Relaxed surfaces of Ni3Co5 (Pm-3m)

Miller indices refer to the conventional cell with roughly a = 7.0 Å. A slab's termination, or an adsorbate's site, needn't be the most stable one. Unless it was free, the lattice is the bulk crystal's, which may come from another functional.

A (111) slab (60 Co and 36 Ni atoms, net moment 135.8 μB), relaxed in r2SCAN with the first 32 atoms held:
96
Lattice="9.8839 0 0 4.942 8.5597 0 0 0 24.1315" pbc="T T F"
Co 3.702 2.137 11.045
Co 6.182 2.137 11.045
Co 4.942 4.285 11.045
Co 0 0 11.052
Ni 2.451 0 11.052
Co 4.942 0 11.052
Ni 7.433 0 11.052
Ni 1.225 2.122 11.052
Ni 8.659 2.122 11.052
Co 2.471 4.28 11.052
Co 7.413 4.28 11.052
Co 9.884 4.275 11.059
Ni 3.717 6.438 11.052
Ni 6.167 6.438 11.052
Co 8.644 6.422 11.059
Co 11.124 6.422 11.059
Ni 1.225 0.707 13.053
Co 3.702 0.706 13.07
Co 6.182 0.706 13.07
Ni 8.659 0.707 13.053
Co 2.462 2.853 13.07
Co 4.942 2.853 13.07
Co 7.422 2.853 13.07
Co 9.884 2.853 13.07
Co 3.702 5.001 13.07
Co 6.182 5.001 13.07
Ni 8.659 4.999 13.086
Ni 11.109 4.999 13.086
Ni 4.942 7.145 13.053
Co 7.413 7.133 13.07
Ni 9.884 7.121 13.086
Co 12.355 7.133 13.07
Ni 3.706 0.726 7.031
Ni 6.178 0.726 7.031
Ni 2.482 2.847 7.031
Ni 7.402 2.847 7.031
Co 4.942 2.853 7.039
Ni 3.718 4.987 7.031
Ni 6.166 4.987 7.031
Co 1.252 0.723 7.099
Co 8.632 0.723 7.099
Co 9.884 2.851 7.073
Co 8.619 4.976 7.085
Co 11.149 4.976 7.085
Co 4.942 7.114 7.099
Co 7.411 7.134 7.073
Co 12.357 7.134 7.073
Co 9.884 7.167 7.085
Co 2.473 1.428 9.002
Ni 4.942 1.428 9.023
Co 7.411 1.428 9.002
Ni 3.708 3.566 9.023
Ni 6.176 3.566 9.023
Co 8.653 3.552 9.011
Co 11.115 3.552 9.011
Co 4.942 5.704 9.002
Co 7.403 5.717 9.011
Co 9.884 5.706 9.028
Co 12.365 5.717 9.011
Co 8.634 7.85 9.011
Co 11.134 7.85 9.011
Ni 9.884 1.422 9.053
Ni 6.173 7.849 9.053
Ni 13.595 7.849 9.053
Co 2.479 1.432 15.104
Co 4.942 1.425 15.129
Co 7.404 1.432 15.104
Co 9.884 1.421 15.099
Co 3.705 3.567 15.129
Co 6.179 3.567 15.129
Ni 8.656 3.581 15.088
Ni 11.112 3.581 15.088
Co 4.942 5.697 15.104
Ni 7.429 5.706 15.088
Co 9.884 5.706 15.114
Ni 12.339 5.706 15.088
Co 6.173 7.849 15.099
Ni 8.657 7.833 15.088
Ni 11.111 7.833 15.088
Co 13.595 7.849 15.099
Co 0 0 17.027
Co 2.481 0.009 17.035
Co 7.403 0.009 17.035
Co 1.248 2.144 17.035
Co 8.636 2.144 17.035
Co 3.709 6.407 17.035
Co 6.174 6.407 17.035
Co 4.942 0.012 17.064
Ni 3.716 2.145 17.108
Ni 6.168 2.145 17.108
Co 2.481 4.274 17.064
Ni 4.942 4.269 17.108
Co 7.403 4.274 17.064
Ni 9.884 4.289 17.057
Ni 8.656 6.415 17.057
Ni 11.112 6.415 17.057

A (100) slab (40 Co and 24 Ni atoms, net moment 93.9 μB), relaxed in r2SCAN with the first 32 atoms held:
64
Lattice="6.989 0 0 0 6.989 0 0 0 26.2652" pbc="T T F"
Co 0 0 10.505
Co 3.495 0 10.505
Co 1.741 1.741 10.505
Co 5.248 1.741 10.505
Co 0 3.495 10.505
Co 3.495 3.495 10.505
Co 1.741 5.248 10.505
Co 5.248 5.248 10.505
Ni 1.733 0 12.266
Ni 5.256 0 12.266
Ni 0 1.733 12.266
Co 3.495 1.741 12.258
Co 1.741 3.495 12.258
Co 5.248 3.495 12.258
Co 3.495 5.248 12.258
Ni 0 5.256 12.266
Co 0 0 13.999
Co 3.495 0 13.999
Ni 1.733 1.733 13.999
Ni 5.256 1.733 13.999
Co 0 3.495 13.999
Co 3.495 3.495 13.999
Ni 1.733 5.256 13.999
Ni 5.256 5.256 13.999
Ni 1.733 0 15.732
Ni 5.256 0 15.732
Ni 0 1.733 15.732
Co 3.495 1.741 15.74
Co 1.741 3.495 15.74
Co 5.248 3.495 15.74
Co 3.495 5.248 15.74
Ni 0 5.256 15.732
Co 0 0 6.982
Co 3.495 0 7.007
Co 0 3.495 7.007
Co 3.495 3.495 7.026
Ni 1.752 1.752 7.054
Ni 5.237 1.752 7.054
Ni 1.752 5.237 7.054
Ni 5.237 5.237 7.054
Ni 1.74 0 8.721
Ni 5.249 0 8.721
Ni 0 1.74 8.721
Co 3.495 1.746 8.735
Co 1.746 3.495 8.735
Co 5.243 3.495 8.735
Ni 0 5.249 8.721
Co 3.495 5.243 8.735
Co 0 0 17.546
Co 3.495 0 17.492
Co 1.746 1.746 17.511
Co 5.243 1.746 17.511
Co 0 3.495 17.492
Co 3.495 3.495 17.516
Co 1.746 5.243 17.511
Co 5.243 5.243 17.511
Ni 1.747 0 19.191
Ni 5.242 0 19.191
Ni 0 1.747 19.191
Co 3.495 1.724 19.207
Co 1.724 3.495 19.207
Co 5.265 3.495 19.207
Ni 0 5.242 19.191
Co 3.495 5.265 19.207

A (110) slab (60 Co and 36 Ni atoms, net moment 137.6 μB), relaxed in r2SCAN with the first 32 atoms held:
96
Lattice="6.989 0 0 0 9.8839 0 0 0 27.6352" pbc="T T F"
Ni 0 0 11.952
Co 3.495 0 11.964
Co 0 2.471 11.972
Co 3.495 2.471 11.972
Ni 0 4.942 11.993
Co 3.495 4.942 11.981
Co 0 7.413 11.972
Co 3.495 7.413 11.972
Co 1.741 1.24 13.204
Co 5.248 1.24 13.204
Ni 1.733 3.717 13.218
Ni 5.256 3.717 13.218
Ni 1.733 6.167 13.218
Ni 5.256 6.167 13.218
Co 1.741 8.644 13.204
Co 5.248 8.644 13.204
Co 0 0 14.443
Co 3.495 0 14.443
Ni 0 2.491 14.443
Co 3.495 2.48 14.443
Co 0 4.942 14.443
Co 3.495 4.942 14.443
Ni 0 7.393 14.443
Co 3.495 7.404 14.443
Co 1.741 1.24 15.683
Co 5.248 1.24 15.683
Ni 1.733 3.717 15.669
Ni 5.256 3.717 15.669
Ni 1.733 6.167 15.669
Ni 5.256 6.167 15.669
Co 1.741 8.644 15.683
Co 5.248 8.644 15.683
Ni 0 0 7.121
Co 0 2.485 7.134
Ni 0 4.942 7.103
Co 0 7.399 7.134
Co 3.495 0 7.18
Co 3.495 2.507 7.18
Co 3.495 4.942 7.224
Co 3.495 7.377 7.18
Ni 1.73 1.217 8.229
Ni 5.259 1.217 8.229
Co 1.715 3.684 8.233
Co 5.274 3.684 8.233
Co 1.715 6.2 8.233
Co 5.274 6.2 8.233
Ni 1.73 8.667 8.229
Ni 5.259 8.667 8.229
Co 0 0 9.482
Co 3.495 0 9.512
Ni 0 2.446 9.519
Co 3.495 2.454 9.498
Co 0 4.942 9.509
Co 3.495 4.942 9.539
Ni 0 7.438 9.519
Co 3.495 7.43 9.498
Ni 1.735 1.224 10.731
Ni 5.254 1.224 10.731
Co 1.742 3.703 10.739
Co 5.247 3.703 10.739
Co 1.742 6.181 10.739
Co 5.247 6.181 10.739
Ni 1.735 8.66 10.731
Ni 5.254 8.66 10.731
Ni 0 0 16.939
Co 3.495 0 16.929
Co 0 2.466 16.912
Co 3.495 2.476 16.911
Ni 0 4.942 16.89
Co 3.495 4.942 16.884
Co 0 7.418 16.912
Co 3.495 7.408 16.911
Ni 1.738 1.227 18.144
Ni 5.251 1.227 18.144
Co 1.734 3.7 18.125
Co 5.255 3.7 18.125
Co 1.734 6.184 18.125
Co 5.255 6.184 18.125
Ni 1.738 8.657 18.144
Ni 5.251 8.657 18.144
Co 3.495 0 19.425
Ni 0 2.444 19.427
Co 3.495 2.452 19.397
Co 0 4.942 19.423
Co 3.495 4.942 19.373
Ni 0 7.44 19.427
Co 3.495 7.432 19.397
Co 0 0 19.464
Co 1.763 3.705 20.439
Co 5.226 3.705 20.439
Co 1.763 6.179 20.439
Co 5.226 6.179 20.439
Ni 1.754 1.219 20.536
Ni 5.235 1.219 20.536
Ni 1.754 8.665 20.536
Ni 5.235 8.665 20.536
